Relaxed structures from a DFT study of these cases:
- a Si dangling bond (backed by three O) with added OH near the interface of SiO2 on the polar faces of 4H-SiC
- a Si dangling bond (backed by three O) near the interface of SiO2 on the polar faces of 4H-SiC

They can include metastable forms and reference structures, such as a clean host or a free molecule. Learned potentials proposed many of the starting structures, and made any amorphous part.

A periodic cell (C91H8O64Si120), relaxed in HSE06:
283
Lattice="11.0972 0 0 -0.4268 11.089 0 -0.8096 0.6209 25.9901" pbc="T T T"
C 4.057 4.635 0.51
C 3.165 7.626 0.635
C 7.963 1.05 0.74
C 4.935 1.635 0.655
C 0.968 5.302 0.73
C 6.153 6.865 0.709
C 8.271 9.034 0.709
C 10.85 0.116 0.777
C 1.886 2.383 0.77
C 10.013 3.054 0.8
C 7.031 3.893 0.786
C 9.183 6.07 0.813
C 0.181 8.292 0.813
C 5.304 9.819 0.788
C 2.317 10.563 0.769
Si 3.627 2.898 1.241
Si 2.75 5.854 1.178
Si 5.735 5.131 1.3
Si 4.874 8.088 1.338
Si 7.033 10.329 1.279
Si 1.458 0.664 1.391
Si 6.596 2.178 1.36
Si 0.606 3.581 1.395
Si 8.736 4.322 1.399
Si -0.227 6.587 1.444
Si 7.852 7.324 1.355
Si 1.893 8.821 1.352
Si 9.98 9.502 1.385
Si 4.034 11.045 1.369
Si 9.632 1.367 1.508
C 2.75 5.844 3.128
C 6.593 2.153 3.243
C 3.62 2.9 3.166
C 5.726 5.113 3.199
C 7.875 7.321 3.236
C 4.876 8.074 3.22
C 1.905 8.807 3.237
C 7.033 10.315 3.196
C 4.035 11.038 3.246
C 1.468 0.67 3.267
C 9.601 1.39 3.34
C 0.619 3.611 3.269
C 8.735 4.359 3.268
C -0.222 6.573 3.295
C 9.998 9.523 3.264
Si 5.309 3.389 3.846
Si 2.342 4.127 3.824
Si 4.447 6.343 3.825
Si 6.591 8.574 3.837
Si 6.17 0.431 3.865
Si 3.185 1.181 3.86
Si 0.21 1.897 3.925
Si 8.298 2.635 3.894
Si 10.445 4.845 3.895
Si 7.436 5.597 3.856
Si 1.497 7.073 3.854
Si 9.581 7.806 3.891
Si 3.606 9.309 3.868
Si 0.618 10.027 3.884
Si 8.725 10.752 3.903
C 5.313 3.382 5.744
C 2.345 4.127 5.733
C 7.441 5.598 5.745
C 4.453 6.345 5.727
C 1.494 7.075 5.747
C 6.59 8.567 5.734
C 6.17 0.418 5.754
C 3.185 1.175 5.76
C 0.201 1.898 5.796
C 8.296 2.633 5.772
C 10.443 4.85 5.771
C 9.585 7.809 5.77
C 3.608 9.306 5.76
C 0.622 10.031 5.775
C 8.724 10.756 5.78
Si 1.482 0.67 6.403
Si 9.579 1.397 6.385
Si 6.585 2.139 6.377
Si 3.613 2.894 6.386
Si 0.641 3.63 6.38
Si 8.727 4.363 6.372
Si 5.729 5.113 6.359
Si 2.763 5.846 6.382
Si -0.215 6.58 6.369
Si 7.864 7.33 6.361
Si 4.885 8.069 6.369
Si 1.908 8.8 6.388
Si 10.011 9.533 6.398
Si 7.015 10.279 6.395
Si 4.037 11.028 6.39
C 8.732 4.36 8.247
C 5.727 5.115 8.24
C -0.21 6.585 8.243
C 7.862 7.336 8.234
C 1.481 0.673 8.29
C 9.577 1.393 8.255
C 6.581 2.129 8.258
C 3.615 2.888 8.283
C 0.647 3.631 8.256
C 2.761 5.844 8.277
C 4.887 8.067 8.262
C 1.908 8.8 8.277
C 10.012 9.538 8.28
C 7.014 10.283 8.285
C 4.036 11.024 8.285
Si 10.041 3.108 8.845
Si 6.992 3.861 8.833
Si 9.164 6.118 8.821
Si 7.875 0.921 8.914
Si 4.883 1.655 8.939
Si 1.912 2.404 8.923
Si 4.035 4.611 8.916
Si 1.054 5.349 8.908
Si 6.165 6.834 8.886
Si 3.19 7.568 8.913
Si 0.199 8.303 8.897
Si 8.297 9.049 8.9
Si 5.309 9.787 8.92
Si 2.333 10.526 8.913
Si -0.663 11.269 8.905
C 10.054 3.095 10.703
C 6.983 3.85 10.681
C 9.164 6.124 10.667
C 7.879 0.925 10.822
C 1.91 2.413 10.826
C 4.04 4.612 10.82
C 1.053 5.345 10.814
C 6.167 6.833 10.78
C 3.195 7.57 10.816
C 0.194 8.297 10.784
C 8.296 9.048 10.792
C 5.31 9.786 10.822
C 2.329 10.527 10.799
C -0.667 11.277 10.794
C 4.881 1.653 10.866
Si 8.733 4.357 11.086
Si 1.474 0.678 11.403
Si 9.588 1.428 11.449
Si 6.607 2.167 11.448
Si 5.773 5.096 11.385
Si 2.766 5.846 11.45
Si -0.256 6.563 11.391
Si 7.883 7.301 11.383
Si 1.897 8.801 11.412
Si 10.014 9.545 11.389
Si 7.021 10.283 11.436
Si 3.603 2.905 11.5
Si 0.604 3.623 11.451
Si 4.902 8.062 11.461
Si 4.023 11.001 11.477
C 8.74 4.34 12.808
C 1.478 0.68 13.259
C 5.82 5.084 13.264
C -0.283 6.532 13.29
C 7.903 7.27 13.276
C 1.877 8.797 13.282
C 10.017 9.559 13.255
C 7.021 10.282 13.323
C 9.584 1.454 13.423
C 6.623 2.179 13.379
C 0.563 3.626 13.399
C 2.785 5.861 13.352
C 4.92 8.056 13.402
C 4.02 10.982 13.398
C 3.585 2.926 13.464
Si 10.195 4.793 13.836
Si 7.641 5.438 13.785
Si 9.598 7.815 13.836
Si 8.358 2.883 13.868
Si 4.556 6.298 13.92
Si 1.422 7.074 13.888
Si 0.619 10.047 13.875
Si 8.731 10.776 13.921
Si 6.17 0.431 13.963
Si 3.163 1.149 13.957
Si 0.226 1.874 13.986
Si 5.356 3.419 13.962
Si 2.241 4.2 14.034
Si 6.667 8.528 13.955
Si 3.553 9.215 14.025
C 8.723 4.409 15.124
H 1.265 7.147 15.335
O 4.79 6.157 15.548
O 9.545 7.944 15.465
O 0.668 10.214 15.518
O 6.062 0.441 15.579
O 2.952 1.026 15.586
O 0.428 1.656 15.646
O 5.544 3.64 15.589
O 1.953 4.498 15.643
O 7 8.563 15.584
O 3.306 8.935 15.636
O 8.741 10.514 15.551
Si 8.496 9.004 16.116
Si 1.529 0.54 16.21
H 8.708 4.449 16.209
Si 5.174 4.911 16.523
Si 6.222 0.75 17.142
H 10.398 1.758 17.078
Si 2.39 5.13 17.077
O 2.456 6.743 17.084
Si 3.075 8.246 17.101
O 7.452 1.78 17.312
O 3.853 4.517 17.358
O 4.89 1.468 17.739
O 6.219 5.299 17.686
O 8.77 8.949 17.681
O 4.538 8.227 17.756
O 1.224 11.488 17.81
O 10.019 1.552 17.942
O 6.077 10.418 17.871
O 2.068 9.086 18.053
O 1.501 4.591 18.32
Si 8.607 2.161 18.372
O 8.715 3.784 18.49
Si 5.578 9.072 18.633
O 8.95 6.481 18.694
Si 8.393 7.989 18.92
Si 1.476 10.312 18.926
O 6.787 8.079 19.02
Si 4.55 2.215 19.138
O 2.988 2.609 19.278
Si 5.861 5.037 19.28
O 5.472 3.483 19.426
Si 8.692 5.075 19.467
Si 1.873 3.705 19.634
O 0.068 10.021 19.652
O 8.174 1.473 19.772
O 4.721 6.015 19.848
O 4.868 9.557 19.985
O 7.225 5.226 20.122
O 2.511 10.651 20.147
O 0.529 3.005 20.188
O 4.951 1.16 20.281
H 3.963 5.614 20.29
O 9.053 8.587 20.253
O 9.785 4.847 20.63
Si 4.057 10.759 20.662
Si 10.088 9.688 20.806
O 2.432 4.672 20.863
Si 8.668 1.163 21.27
Si -0.523 3.595 21.283
O 9.239 10.974 21.298
O 9.54 2.456 21.732
O 1.05 6.696 21.763
O -0.242 9.015 22.067
O 7.345 0.936 22.196
Si 1.643 5.246 22.18
O 4.515 10.681 22.215
O 0.412 4.211 22.477
Si 0.193 7.64 22.763
Si 5.621 11.528 23.058
O 9.975 6.792 23.221
O 2.536 5.489 23.503
O 5.222 1.57 23.835
O 1.149 7.921 24.044
O 8.834 4.464 24.125
O 4.121 3.701 24.239
O 9.756 2.036 24.337
O 5.071 5.998 24.322
O 3.931 8.188 24.284
O 6.673 8.252 24.302
O 2.377 10.12 24.349
O 6.166 10.657 24.291
O 2.628 1.586 24.381
O 8.71 10.382 24.356
O -0.002 11.256 24.351
Si 9.591 5.88 24.491
Si 3.679 5.175 24.616
Si 4.082 2.204 24.76
Si 5.314 7.519 24.833
Si 2.438 8.567 24.776
Si 7.312 9.68 24.845
Si 1.498 11.327 24.919
Si 9.63 11.634 24.906
Si 8.796 3.125 25.068
O -0.098 5.672 25.309
O 7.445 2.148 25.355
O 8.553 6.766 25.371
H 0.994 3.012 25.666
H 6.252 4.501 25.683
H -0.648 8.868 25.709
H 4.465 10.452 25.686
